Relaxed surfaces of SmMg2Ga4 (Immm)

Miller indices refer to the conventional cell with roughly a = 4.2 Å, b = 4.2 Å, c = 17.0 Å. A slab's termination, or an adsorbate's site, needn't be the most stable one. Unless it was free, the lattice is the bulk crystal's, which may come from another functional.

A (001) slab (8 Ga, 4 Mg and 2 Sm atoms), relaxed in r2SCAN:
14
Lattice="4.1788 0 0 0 4.1424 0 0 0 30.1383" pbc="T T F"
Mg 0 2.071 7.849
Ga 2.089 0 8.159
Ga 2.089 2.071 9.637
Sm 0 0 10.857
Ga 2.089 2.071 12.086
Ga 2.089 0 13.429
Mg 0 2.071 13.99
Mg 2.089 0 16.148
Ga 0 2.071 16.709
Ga 0 0 18.052
Sm 2.089 2.071 19.281
Ga 0 0 20.502
Ga 0 2.071 21.979
Mg 2.089 0 22.289

A (013) slab (16 Ga, 8 Mg and 4 Sm atoms), relaxed in r2SCAN:
28
Lattice="4.1424 0 0 2.0712 10.4879 0 0 0 28.4647" pbc="T T F"
Ga 2.071 0.576 8.315
Mg 4.142 8.24 8.404
Ga 2.071 9.874 9.045
Sm 4.142 2.513 9.275
Ga 4.142 5.797 9.386
Ga 2.071 4.671 9.975
Mg 2.071 7.471 10.7
Mg 2.071 0.021 11.134
Ga 2.071 2.807 11.611
Ga 4.142 1.706 12.446
Sm 4.142 4.971 12.58
Ga 4.142 8.269 12.655
Ga 2.071 7.218 13.516
Mg 2.071 9.996 14.026
Mg 2.071 2.492 14.439
Ga 2.071 5.269 14.949
Ga 4.142 4.218 15.81
Sm 4.142 7.516 15.885
Ga 2.071 0.293 16.019
Ga 2.071 9.68 16.853
Mg 4.142 1.979 17.33
Mg 2.071 5.016 17.765
Ga 2.071 7.816 18.49
Ga 4.142 6.69 19.079
Sm 4.142 9.974 19.19
Ga 2.071 2.614 19.419
Mg 4.142 4.247 20.061
Ga 4.142 1.423 20.15

A (112) slab (16 Ga, 8 Mg and 4 Sm atoms), relaxed in r2SCAN:
28
Lattice="5.884 0 0 -0.0257 8.9085 0 0 0 24.874" pbc="T T F"
Ga 0.117 6.785 7.801
Ga 1.745 1.89 7.949
Mg 4.447 2.522 8.145
Sm 2.934 7.967 8.296
Ga 0.048 0.194 8.569
Mg 1.417 4.527 8.644
Ga 4.373 5.177 8.648
Ga 4.381 0.968 10.472
Ga 2.969 5.837 10.618
Mg 1.349 1.442 10.853
Sm -0.008 7.018 11.085
Mg 4.456 3.574 11.35
Ga 1.504 4.075 11.541
Ga 2.957 8.105 11.482
Ga 1.515 8.885 13.333
Ga 0.062 4.854 13.392
Mg 4.473 0.477 13.524
Sm 3.027 5.941 13.789
Mg 1.696 2.609 14.021
Ga 0.05 7.123 14.256
Ga 4.548 3.083 14.402
Ga 4.53 7.783 16.226
Mg 1.602 8.432 16.23
Ga 2.996 3.857 16.305
Sm 0.086 4.992 16.578
Mg 4.482 1.529 16.73
Ga 1.299 2.161 16.925
Ga 2.902 6.174 17.073

A (015) slab (16 Ga, 8 Mg and 4 Sm atoms), relaxed in r2SCAN:
28
Lattice="4.1424 0 0 2.0712 13.4106 0 0 0 24.695" pbc="T T F"
Ga 4.142 9.893 7.898
Ga 2.071 4.378 8.027
Sm 4.142 6.492 8.499
Ga 2.071 8.712 8.455
Mg 2.071 11.56 8.716
Mg 2.071 1.667 8.783
Ga 4.142 3.414 9.043
Ga 4.142 12.889 10.252
Ga 2.071 7.425 10.639
Mg 2.071 4.593 10.902
Sm 4.142 9.71 11.132
Mg 4.142 1.591 11.254
Ga 2.071 12.175 11.417
Ga 4.142 6.552 11.742
Ga 2.071 2.824 12.953
Ga 2.071 10.612 13.278
Mg 2.071 7.785 13.441
Sm 4.142 13.077 13.563
Mg 4.142 4.783 13.793
Ga 4.142 1.951 14.056
Ga 4.142 9.898 14.443
Ga 2.071 5.963 15.652
Mg 4.142 7.709 15.912
Mg 2.071 11.227 15.979
Ga 4.142 0.665 16.24
Sm 2.071 2.884 16.196
Ga 4.142 4.999 16.668
Ga 4.142 12.894 16.797
